Relaxed structures from a DFT study of one Cl2 molecule in amorphous SiOCN with 11% H (modelled as Si40O40N18C10H14)

They can include metastable forms, forms that only their symmetry keeps from distorting, and reference structures, such as a clean host or a free molecule. Many lattices were held, and may come from another functional. Learned potentials proposed many of the starting structures, and made any amorphous part.

A cell of the film with one added Cl2 (10 C, 2 Cl, 14 H, 18 N, 40 O and 40 Si atoms), relaxed in r2SCAN+rVV10:
124
Lattice="11.5978 0.2171 0.1081 0.2184 11.4868 0.0479 0.108 0.0469 11.7764" pbc="T T T"
O 9.197 3.083 0.102
Si 4.68 10.038 0.135
N 6.387 10.634 0.13
Si 2.903 4.249 0.166
Si 7.195 6.732 0.227
O 1.526 5.106 0.372
Si 4.388 6.964 0.358
O 4.793 1.897 0.672
N 8.321 5.548 0.745
O 11.536 2.403 0.895
Si 6.106 2.767 1.054
O 5.854 6.914 1.15
O 3.052 7.171 1.199
O 7.168 1.543 1.343
Si 7.123 11.418 1.547
Si 0.551 5.567 1.606
O 0.153 7.147 1.64
O 4.031 9.783 1.611
O 3.221 3.713 1.666
N 10.845 4.695 1.987
O 8.614 10.825 1.974
Si 9.175 5.118 2.158
O 5.807 3.805 2.292
Si 11.382 3.094 2.413
Cl 0.59 11.479 2.672
O 8.381 3.816 2.758
Si 2.775 6.882 2.761
O 10.707 9.294 2.882
O 6.19 11.204 2.867
O 1.237 2.826 3.048
Si 0.346 8.053 3.018
O 8.048 8.548 3.008
Si 2.445 3.927 3.067
C 1.614 5.511 3.086
Si 9.152 9.759 3.071
O 9.242 6.324 3.231
N 2.091 8.435 3.224
Si 3.524 9.517 3.168
O 4.684 1.901 3.345
O 4.237 6.404 3.261
H 5.861 9.115 3.427
O 10.36 2.513 3.54
H 2.615 0.412 3.615
Si 5.098 3.414 3.716
Si 4.945 0.419 3.888
Si 8.187 7.257 4.005
C 3.501 11.127 4.046
Si 8.89 3.016 4.092
C 5.041 8.802 4.078
N 3.606 4.032 4.319
N 6.817 6.318 4.419
Si 5.225 7.027 4.39
H 8.094 0.663 4.518
O 11.648 7.395 4.521
O 9.205 10.31 4.618
Cl 0.432 11.291 4.634
Si 0.791 5.727 4.692
N 6.164 3.562 5.045
H 5.171 9.356 5.017
C 8.194 1.603 5.053
H 3.263 10.954 5.101
O 5.633 0.702 5.344
N 8.747 4.287 5.286
O 11.389 4.762 5.316
O 8.796 7.901 5.354
Si 7.161 4.941 5.513
Si 3.504 5.054 5.734
H 9.011 1.434 5.774
Si 6.543 1.997 5.805
O 1.983 5.654 5.821
N 4.516 6.459 5.85
Si 9.307 9.337 5.927
Si 10.071 4.628 6.263
H 11.74 8.747 6.337
O 9.773 6.077 6.852
O 6.461 8.114 6.902
C 10.826 8.88 6.918
O 3.998 4.153 7
O 8.266 9.928 7.052
Si 5.512 6.812 7.189
C 6.695 5.361 7.347
N 6.128 2.341 7.442
O 10.141 3.466 7.431
Si 5.48 3.95 7.695
H 11.005 9.632 7.7
Si 10.296 7.293 7.797
Si 7.503 8.81 7.965
O 4.71 7.294 8.545
C 8.727 7.642 8.746
N 11.446 6.415 8.764
H 0.766 6.595 8.849
Si 6.657 1.648 8.934
Si 9.498 3.22 8.93
Si 7.8 5.977 8.889
O 8.087 2.434 9.096
O 7.351 11.625 9.222
H 11.582 2.218 9.299
O 5.119 4.137 9.255
N 6.561 9.251 9.349
C 9.035 4.848 9.706
H 9.736 10.63 9.72
N 10.724 2.339 9.834
Si 5.572 7.919 9.816
O 5.358 1.703 9.907
H 2.781 3.111 9.936
Si 10.605 5.786 10.141
C 6.59 6.377 10.303
Si 7.351 10.447 10.359
Si 9.192 8.257 10.509
C 9.218 10.1 10.524
Si 5.604 4.863 10.606
N 3.02 2.882 10.902
Si 4.202 1.579 11.043
O 11.35 4.619 10.994
O 10.345 7.179 10.998
H 2.913 11.229 11.049
N 4.657 8.465 11.151
N 3.911 11.4 11.154
Si 10.859 3.088 11.379
Si 8.307 4.306 11.364
N 4.228 5.423 11.447
N 6.672 3.776 11.466
H 9.591 10.463 11.489
O 8.086 8.167 11.743

A cell of the film with one added Cl2 (10 C, 2 Cl, 14 H, 18 N, 40 O and 40 Si atoms), relaxed in r2SCAN+rVV10:
124
Lattice="11.5815 -0.0167 -0.0418 -0.0167 11.3919 0.1708 -0.0417 0.1703 11.4235" pbc="T T T"
Si 0.815 3.082 0.309
Si 3.907 7.58 0.279
Si 6.077 5.614 0.437
O 5.463 7.102 0.454
N 6.776 2.424 0.745
Si 4.015 10.449 0.66
O 5.39 11.362 0.766
Cl 11.093 10.727 0.921
Si 5.286 1.575 0.96
Si 11.063 5.563 0.998
O 0.933 6.262 1.031
N 2.004 2.105 1.057
N 11.369 3.884 1.35
Cl 10.73 8.844 1.646
N 3.005 4.662 1.712
N 3.087 7.477 1.787
O 8.836 3.692 1.939
Si 7.234 3.547 2.032
N 6.414 5.077 2.015
Si 2.106 6.099 2.191
Si 2.875 2.971 2.312
H 9.287 6.411 2.327
N 10.308 6.403 2.305
N 3.699 10.142 2.308
H 10.697 0.983 2.446
H 6.188 8.213 2.42
Si 10.283 3.272 2.566
C 4.419 1.794 2.736
Si 3.803 8.503 2.922
N 10.448 1.68 3.157
C 5.52 7.844 3.212
Si 3.656 0.09 3.258
Si 5.996 6.01 3.425
O 6.938 2.975 3.508
O 1.961 3.175 3.649
O 10.473 4.269 3.827
Si 10.972 5.826 3.809
O 2.173 0.395 3.905
C 1.31 5.964 3.927
O 4.892 5.011 4.146
H 5.927 8.303 4.124
Si 5.748 2.176 4.261
N 2.856 8.474 4.316
H 7.909 7.184 4.352
O 6.446 0.746 4.593
H 8.111 5.435 4.592
C 7.388 6.256 4.606
Si 10.232 0.932 4.695
Si 1.73 4.307 4.811
O 4.333 10.746 4.752
O 8.957 11.297 4.911
O 10.216 6.474 5.071
Si 1.798 7.385 5.069
O 0 0.2 5.264
Si 1.599 0.147 5.416
Si 3.496 9.555 5.463
H 11.056 3.602 5.591
O 0.464 8.147 5.614
O 3.062 4.294 5.742
Si 4.641 4.543 5.698
Si 7.506 11.357 5.69
O 9.81 1.963 5.87
N 5.472 2.968 5.853
N 7.184 9.706 5.922
C 0.448 3.848 6.033
H 6.196 9.459 6.021
O 2.17 10.134 6.177
Si 10.74 7.462 6.264
O 4.567 8.733 6.346
H 0.863 2.905 6.426
Si 6.805 6.243 6.364
O 2.6 6.982 6.45
O 2.218 1.119 6.578
N 5.099 5.983 6.62
O 9.621 8.582 6.579
O 7.401 4.816 6.828
Si 4.08 7.313 7.073
Si 8.108 8.86 7.085
C 7.493 0.853 7.217
O 7.31 7.459 7.312
Si 9.225 1.709 7.367
Si 5.963 2.087 7.392
Si 0.303 4.787 7.598
C 11.083 6.422 7.732
O 4.577 1.326 7.815
O 8.983 3.18 7.906
Si 3.014 0.853 8.009
O 1.845 4.933 8.097
Si 7.791 4.186 8.237
H 10.107 6.271 8.206
O 10.5 1.186 8.346
H 0.121 6.985 8.5
O 8.216 9.731 8.468
O 11.373 3.653 8.672
N 4.093 7.967 8.65
O 3.208 10.687 8.686
O 3.907 3.853 8.814
Si 7.24 11.007 8.857
C 6.522 3.101 9.046
O 8.524 5.4 9.022
Si 2.31 3.753 9.088
O 5.752 10.314 9.058
C 1.956 1.886 9.193
Si 0.042 2.119 9.187
H 3.694 7.324 9.339
Si 4.29 9.582 9.279
Si 4.999 3.517 9.965
H 8.989 0.421 10.165
C 7.894 0.527 10.234
Si 7.526 2.355 10.558
Si 8.793 5.082 10.574
O 8.767 3.446 10.704
N 1.887 4.215 10.701
O 11.41 2.231 10.772
O 3.045 6.624 10.864
Si 2.708 1.654 10.975
N 4.319 2.263 10.986
N 4.892 4.838 11.027
N 4.036 9.294 11.005
O 10.155 5.798 11.058
O 7.52 5.78 11.244
H 7.59 11.362 11.306
Si 3.192 5.076 11.427
O 2.766 11.469 11.436

A cell of the film with one added Cl2 (10 C, 2 Cl, 14 H, 18 N, 40 O and 40 Si atoms), relaxed in r2SCAN+rVV10:
124
Lattice="11.5815 -0.0167 -0.0418 -0.0167 11.3919 0.1708 -0.0417 0.1703 11.4235" pbc="T T T"
Si 0.808 3.096 0.307
Si 3.917 7.577 0.279
Si 6.085 5.604 0.441
O 5.47 7.093 0.46
N 6.765 2.417 0.744
Si 4.005 10.446 0.66
O 5.378 11.362 0.766
Si 5.273 1.573 0.96
Si 11.05 5.582 1.011
O 0.934 6.274 1.023
N 1.986 2.104 1.059
N 11.381 3.9 1.363
N 3.001 4.66 1.713
N 3.088 7.474 1.784
Si 7.238 3.529 2.037
O 8.843 3.618 1.957
N 6.43 5.066 2.017
Si 2.103 6.098 2.192
Si 2.865 2.97 2.311
N 10.306 6.414 2.299
H 9.288 6.477 2.308
N 3.689 10.137 2.308
H 6.188 8.21 2.42
H 11.205 1.129 2.606
Si 10.307 3.272 2.577
C 4.404 1.79 2.737
Si 3.802 8.498 2.922
N 10.558 1.681 3.173
C 5.52 7.838 3.21
Si 3.643 0.085 3.259
Si 6.001 6.002 3.424
O 6.925 2.965 3.513
O 1.951 3.172 3.648
O 10.454 4.277 3.838
Si 10.946 5.839 3.793
O 2.155 0.381 3.909
C 1.299 5.963 3.922
O 4.892 5.006 4.143
H 5.925 8.294 4.124
Si 5.731 2.172 4.263
N 2.853 8.469 4.314
H 7.908 7.179 4.355
O 6.424 0.74 4.595
H 8.111 5.433 4.596
C 7.386 6.252 4.608
Si 10.244 0.921 4.69
Si 1.718 4.31 4.807
O 4.322 10.744 4.752
O 8.94 11.322 4.879
O 10.208 6.483 5.071
Si 1.791 7.381 5.065
O -0.009 0.159 5.271
Si 1.592 0.128 5.427
Si 3.495 9.546 5.464
H 11.051 3.604 5.588
O 0.462 8.151 5.609
O 3.054 4.297 5.734
Si 4.633 4.543 5.696
Si 7.499 11.359 5.68
O 9.816 1.951 5.867
N 5.46 2.966 5.854
N 7.188 9.706 5.911
C 0.444 3.849 6.032
H 6.2 9.457 6.006
O 2.174 10.121 6.187
Si 10.738 7.467 6.262
O 4.572 8.725 6.342
H 0.86 2.907 6.427
Si 6.8 6.241 6.363
O 2.595 6.981 6.447
O 2.203 1.109 6.583
N 5.094 5.982 6.619
O 9.622 8.592 6.576
O 7.39 4.812 6.83
Si 4.074 7.31 7.072
Si 8.106 8.859 7.079
C 7.487 0.852 7.21
O 7.309 7.459 7.307
Si 9.216 1.708 7.358
Si 5.952 2.085 7.391
Si 0.299 4.792 7.593
C 11.08 6.427 7.729
O 4.566 1.325 7.814
O 8.976 3.178 7.899
Si 3.004 0.851 8.014
O 1.841 4.935 8.097
Si 7.784 4.182 8.238
H 10.101 6.273 8.199
O 10.495 1.19 8.341
H 0.112 6.988 8.503
O 8.207 9.73 8.462
N 4.078 7.969 8.648
O 11.364 3.658 8.663
O 3.203 10.69 8.697
O 3.906 3.857 8.816
Si 7.233 11.006 8.851
C 6.515 3.093 9.046
O 8.522 5.393 9.02
Si 2.308 3.758 9.088
O 5.746 10.313 9.05
C 1.949 1.892 9.194
Si 0.038 2.13 9.191
H 3.659 7.335 9.332
Si 4.285 9.581 9.28
Cl 11.395 10.162 9.656
Si 4.994 3.512 9.967
H 8.982 0.413 10.169
C 7.887 0.521 10.232
Si 7.518 2.349 10.559
Si 8.796 5.075 10.572
O 8.759 3.439 10.705
N 1.889 4.219 10.702
O 11.399 2.253 10.77
O 3.055 6.62 10.865
Cl 0.484 8.727 10.892
Si 2.693 1.65 10.977
N 4.305 2.26 10.987
N 4.896 4.83 11.033
N 4.047 9.293 11.008
O 10.16 5.782 11.056
O 7.525 5.776 11.243
H 7.572 11.355 11.299
Si 3.196 5.073 11.43
O 2.748 11.464 11.443

A cell of the film with one added Cl2 (10 C, 2 Cl, 14 H, 18 N, 40 O and 40 Si atoms), relaxed in r2SCAN+rVV10:
124
Lattice="11.5815 -0.0167 -0.0418 -0.0167 11.3919 0.1708 -0.0417 0.1703 11.4235" pbc="T T T"
Si 0.806 3.092 0.306
Si 3.898 7.577 0.28
Si 6.074 5.608 0.437
O 5.45 7.092 0.458
N 6.766 2.421 0.742
Si 4.009 10.445 0.663
O 5.383 11.359 0.765
Cl 8.357 8.764 0.92
Si 5.278 1.571 0.959
Si 11.049 5.587 1.016
O 0.931 6.268 1.022
N 1.988 2.104 1.06
N 11.372 3.896 1.354
N 2.999 4.661 1.712
N 3.076 7.477 1.787
Si 7.236 3.533 2.035
O 8.839 3.631 1.957
N 6.427 5.069 2.011
Si 2.092 6.098 2.19
Si 2.867 2.972 2.311
N 10.314 6.404 2.316
H 9.302 6.526 2.314
N 3.696 10.136 2.312
H 6.163 8.192 2.404
H 11.128 1.094 2.565
Si 10.302 3.273 2.572
Cl 8.644 9.828 2.592
C 4.408 1.789 2.736
Si 3.797 8.495 2.924
N 10.54 1.677 3.165
C 5.509 7.831 3.21
Si 3.649 0.084 3.26
Si 5.999 6.002 3.421
O 6.926 2.967 3.51
O 1.956 3.169 3.65
O 10.465 4.262 3.843
Si 10.949 5.826 3.804
O 2.16 0.381 3.907
C 1.301 5.958 3.929
O 4.9 4.996 4.143
H 5.931 8.299 4.11
Si 5.734 2.173 4.262
H 7.904 7.189 4.343
N 2.848 8.471 4.317
O 6.433 0.741 4.595
H 8.116 5.443 4.589
C 7.388 6.259 4.602
Si 10.248 0.924 4.688
Si 1.723 4.307 4.809
O 4.324 10.745 4.756
O 8.943 11.313 4.875
O 10.209 6.467 5.084
Si 1.791 7.378 5.068
O -0.006 0.163 5.266
Si 1.596 0.131 5.423
Si 3.495 9.547 5.464
H 11.058 3.592 5.593
O 0.46 8.146 5.612
O 3.059 4.295 5.737
Si 4.638 4.541 5.696
Si 7.496 11.361 5.69
O 9.808 1.942 5.866
N 5.466 2.964 5.856
N 7.191 9.708 5.921
C 0.449 3.841 6.036
H 6.204 9.451 6.002
O 2.172 10.122 6.187
Si 10.738 7.459 6.265
O 4.572 8.727 6.342
H 0.869 2.903 6.435
Si 6.804 6.243 6.359
O 2.598 6.983 6.451
O 2.21 1.11 6.581
N 5.098 5.981 6.617
O 9.623 8.586 6.583
O 7.398 4.816 6.824
Si 4.079 7.31 7.071
Si 8.109 8.858 7.088
C 7.492 0.85 7.216
O 7.309 7.458 7.31
Si 9.223 1.705 7.367
Si 5.956 2.087 7.393
Si 0.302 4.787 7.596
C 11.085 6.424 7.735
O 4.573 1.322 7.815
O 8.978 3.178 7.897
Si 3.01 0.85 8.012
O 1.844 4.93 8.096
Si 7.79 4.187 8.234
H 10.108 6.267 8.205
O 10.496 1.186 8.347
H 0.12 6.983 8.507
O 8.213 9.727 8.474
N 4.094 7.966 8.649
O 11.366 3.657 8.669
O 3.206 10.686 8.693
O 3.904 3.846 8.812
Si 7.238 11.007 8.859
C 6.517 3.102 9.044
O 8.53 5.398 9.015
Si 2.307 3.75 9.087
O 5.751 10.314 9.063
C 1.95 1.883 9.194
Si 0.036 2.124 9.189
H 3.696 7.323 9.338
Si 4.29 9.579 9.282
Si 4.993 3.513 9.966
H 8.983 0.417 10.186
C 7.888 0.536 10.233
Si 7.521 2.362 10.557
Si 8.79 5.091 10.572
O 8.757 3.456 10.709
N 1.887 4.212 10.7
O 11.402 2.241 10.77
O 3.04 6.623 10.86
Si 2.696 1.651 10.979
N 4.309 2.258 10.986
N 4.887 4.832 11.029
N 4.031 9.292 11.007
O 10.146 5.808 11.067
O 7.508 5.796 11.222
H 7.556 11.382 11.301
Si 3.187 5.076 11.428
O 2.751 11.466 11.451

A cell of the film with one added Cl2 (10 C, 2 Cl, 14 H, 18 N, 40 O and 40 Si atoms), relaxed in r2SCAN+rVV10:
124
Lattice="11.5815 -0.0167 -0.0418 -0.0167 11.3919 0.1708 -0.0417 0.1703 11.4235" pbc="T T T"
Si 0.791 3.086 0.318
Si 3.894 7.571 0.287
Si 6.064 5.603 0.447
O 5.451 7.094 0.46
Si 3.982 10.443 0.667
N 6.751 2.414 0.754
O 5.359 11.354 0.782
Si 5.26 1.569 0.971
Si 11.037 5.579 1.02
O 0.916 6.27 1.033
N 1.976 2.098 1.069
Cl 10.037 9.845 1.266
N 11.359 3.891 1.365
N 2.983 4.657 1.722
N 3.075 7.466 1.796
Si 7.221 3.532 2.045
O 8.824 3.633 1.963
N 6.408 5.068 2.025
Cl 0.283 9.874 2.097
Si 2.079 6.094 2.198
Si 2.851 2.969 2.321
N 10.288 6.4 2.312
H 9.272 6.474 2.319
N 3.653 10.135 2.315
H 6.171 8.208 2.418
H 11.067 1.072 2.56
Si 10.286 3.268 2.584
C 4.393 1.789 2.746
Si 3.787 8.493 2.93
N 10.518 1.675 3.176
C 5.508 7.843 3.215
Si 3.632 0.088 3.269
Si 5.984 6.003 3.433
O 6.911 2.966 3.521
O 1.938 3.169 3.658
Si 10.93 5.828 3.804
O 2.149 0.388 3.922
O 10.444 4.264 3.85
C 1.282 5.957 3.933
H 5.919 8.304 4.124
O 4.876 5.008 4.154
Si 5.72 2.171 4.273
N 2.836 8.465 4.322
H 7.891 7.18 4.367
O 6.414 0.739 4.606
H 8.093 5.433 4.606
C 7.369 6.252 4.618
Si 10.226 0.916 4.697
Si 1.703 4.306 4.817
O 4.313 10.734 4.753
O 8.929 11.308 4.895
O 10.191 6.473 5.082
Si 1.773 7.375 5.073
O 11.56 0.146 5.237
Si 1.578 0.131 5.434
Si 3.48 9.543 5.469
H 11.039 3.593 5.601
O 0.445 8.146 5.618
O 3.039 4.293 5.744
Si 4.618 4.541 5.705
Si 7.486 11.355 5.692
O 9.801 1.944 5.877
N 5.447 2.964 5.863
N 7.171 9.703 5.927
C 0.43 3.842 6.043
H 6.183 9.454 6.023
O 2.16 10.122 6.19
Si 10.721 7.459 6.269
H 0.85 2.902 6.44
Si 6.783 6.24 6.375
O 4.554 8.723 6.35
O 2.579 6.979 6.455
O 2.192 1.108 6.592
N 5.077 5.979 6.63
O 9.605 8.583 6.588
O 7.375 4.811 6.839
Si 4.058 7.307 7.08
Si 8.091 8.856 7.092
C 7.474 0.848 7.223
O 7.291 7.456 7.321
Si 9.208 1.702 7.372
Si 5.94 2.082 7.4
Si 0.284 4.785 7.604
C 11.066 6.422 7.739
O 4.555 1.32 7.823
O 8.962 3.176 7.902
Si 2.992 0.849 8.022
O 1.827 4.929 8.107
Si 7.773 4.18 8.245
H 10.089 6.268 8.21
O 10.476 1.183 8.361
H 0.102 6.984 8.509
O 8.196 9.726 8.477
O 11.35 3.655 8.679
N 4.067 7.965 8.657
O 3.186 10.685 8.701
O 3.889 3.848 8.823
Si 7.219 11.002 8.86
O 8.51 5.391 9.029
C 6.502 3.093 9.055
Si 2.291 3.75 9.097
O 5.731 10.308 9.065
C 1.934 1.884 9.202
Si 0.019 2.122 9.199
H 3.661 7.325 9.344
Si 4.269 9.577 9.288
Si 4.979 3.509 9.976
H 8.963 0.408 10.19
C 7.867 0.519 10.243
Si 7.504 2.35 10.569
Si 8.781 5.074 10.582
O 8.747 3.437 10.714
N 1.872 4.209 10.71
O 11.388 2.237 10.78
O 3.033 6.616 10.87
Si 2.68 1.652 10.984
N 4.295 2.254 10.995
N 4.875 4.828 11.041
N 4.017 9.288 11.016
O 10.142 5.787 11.066
O 7.504 5.77 11.249
H 7.536 11.36 11.31
Si 3.174 5.07 11.438
O 2.732 11.464 11.445
